Relaxed crystal structures

NaCaLuH6 (P-6), relaxed in r2SCAN:
{"group": "P-6", "cell": {"a": 5.748, "c": 3.382}, "sites": [["Na", "1a", 0, 0, 0], ["Ca", "1c", "1/3", "2/3", 0], ["Lu", "1f", "2/3", "1/3", 0.5], ["H", "3j", 0.428, 0.1033, 0], ["H", "3k", 0.059, 0.6894, 0.5]]}

NaCaAs (P-62m), relaxed in r2SCAN:
{"group": "P-62m", "cell": {"a": 7.559, "c": 4.408}, "sites": [["Ca", "3g", 0.5862, 0, 0.5], ["Na", "3f", 0.2437, 0, 0], ["As", "2c", "1/3", "2/3", 0], ["As", "1b", 0, 0, 0.5]]}

Na2CaCdSb2 (Pmc21), relaxed in r2SCAN:
{"group": "Pmc2_1", "cell": {"a": 4.723, "b": 8.886, "c": 7.881}, "sites": [["Cd", "2a", 0, 0.8229, 0.145], ["Sb", "2a", 0, 0.1251, 0.2747], ["Ca", "2a", 0, 0.421, 0.0437], ["Na", "2b", 0.5, 0.6969, 0.8751], ["Sb", "2b", 0.5, 0.3679, 0.7596], ["Na", "2b", 0.5, 0.0666, 0.9864]]}

NaCaSbTe3 (Imm2), relaxed in r2SCAN:
{"group": "Imm2", "cell": {"a": 4.446, "b": 6.283, "c": 13.682}, "sites": [["Sb", "2a", 0, 0, 0], ["Na", "2a", 0, 0, 0.3403], ["Ca", "2a", 0, 0, 0.6692], ["Te", "2b", 0, 0.5, 1.0067], ["Te", "2b", 0, 0.5, 0.3397], ["Te", "2b", 0, 0.5, 0.654]]}

NaCaSbTe3 (P3m1), relaxed in r2SCAN:
{"group": "P3m1", "cell": {"a": 4.469, "c": 11.269}, "sites": [["Sb", "1a", 0, 0, 0], ["Te", "1b", "1/3", "2/3", 0.1472], ["Na", "1c", "2/3", "1/3", 0.354], ["Te", "1a", 0, 0, 0.5051], ["Ca", "1b", "1/3", "2/3", 0.6507], ["Te", "1c", "2/3", "1/3", 0.8386]]}

NaCa2SbTe4 (Cm), relaxed in r2SCAN:
{"group": "Cm", "cell": {"a": 14.995, "b": 4.469, "c": 7.815, "beta": 100.48}, "sites": [["Sb", "2a", 0.001, 0, 0.015], ["Na", "2a", 0.745, 0, 0.2649], ["Ca", "2a", 0.5008, 0, 0.5102], ["Ca", "2a", 0.2497, 0, 0.7538], ["Te", "2a", 0.3842, 0, 0.1232], ["Te", "2a", 0.1203, 0, 0.3804], ["Te", "2a", 0.8783, 0, 0.648], ["Te", "2a", 0.6236, 0, 0.8861]]}

NaCa2AsTe4 (Cm), relaxed in r2SCAN:
{"group": "Cm", "cell": {"a": 14.797, "b": 4.38, "c": 7.707, "beta": 100.75}, "sites": [["As", "2a", 0, 0, 0.04], ["Na", "2a", 0.7497, 0, 0.2917], ["Ca", "2a", 0.5013, 0, 0.5362], ["Ca", "2a", 0.2454, 0, 0.7791], ["Te", "2a", 0.3921, 0, 0.1403], ["Te", "2a", 0.1194, 0, 0.3944], ["Te", "2a", 0.8809, 0, 0.6865], ["Te", "2a", 0.6177, 0, 0.9214]]}

NaCa3SbTe5 (Cm), relaxed in r2SCAN:
{"group": "Cm", "cell": {"a": 15.038, "b": 4.474, "c": 11.073, "beta": 119.86}, "sites": [["Sb", "2a", 0.002, 0, 0.005], ["Na", "2a", 0.7917, 0, 0.198], ["Ca", "2a", 0.5908, 0, 0.3936], ["Ca", "2a", 0.3956, 0, 0.5925], ["Ca", "2a", 0.1938, 0, 0.788], ["Te", "2a", 0.4016, 0, 0.0823], ["Te", "2a", 0.1845, 0, 0.2867], ["Te", "2a", -0.007, 0, 0.4938], ["Te", "2a", 0.7967, 0, 0.6945], ["Te", "2a", 0.5939, 0, 0.8944]]}

NaCaSbTe3 (R3c), relaxed in r2SCAN:
{"group": "R3c", "cell": {"a": 7.651, "c": 23.378}, "sites": [["Sb", "6a", 0, 0, 0.011], ["Na", "6a", 0, 0, 0.1592], ["Ca", "6a", 0, 0, 0.3193], ["Te", "18b", 0.012, 0.3353, 0.0702]]}

NaCaSb (P63/mmc), relaxed in r2SCAN:
{"group": "P6_3/mmc", "cell": {"a": 5.419, "c": 6.675}, "sites": [["Na", "2a", 0, 0, 0], ["Ca", "2c", "1/3", "2/3", 0.25], ["Sb", "2d", "1/3", "2/3", 0.75]]}

NaCaLaTe3 (Imm2), relaxed in r2SCAN:
{"group": "Imm2", "cell": {"a": 4.594, "b": 6.441, "c": 13.77}, "sites": [["La", "2a", 0, 0, 0], ["Na", "2a", 0, 0, 0.3363], ["Ca", "2a", 0, 0, 0.6701], ["Te", "2b", 0, 0.5, 0.0096], ["Te", "2b", 0, 0.5, 0.3341], ["Te", "2b", 0, 0.5, 0.6638]]}
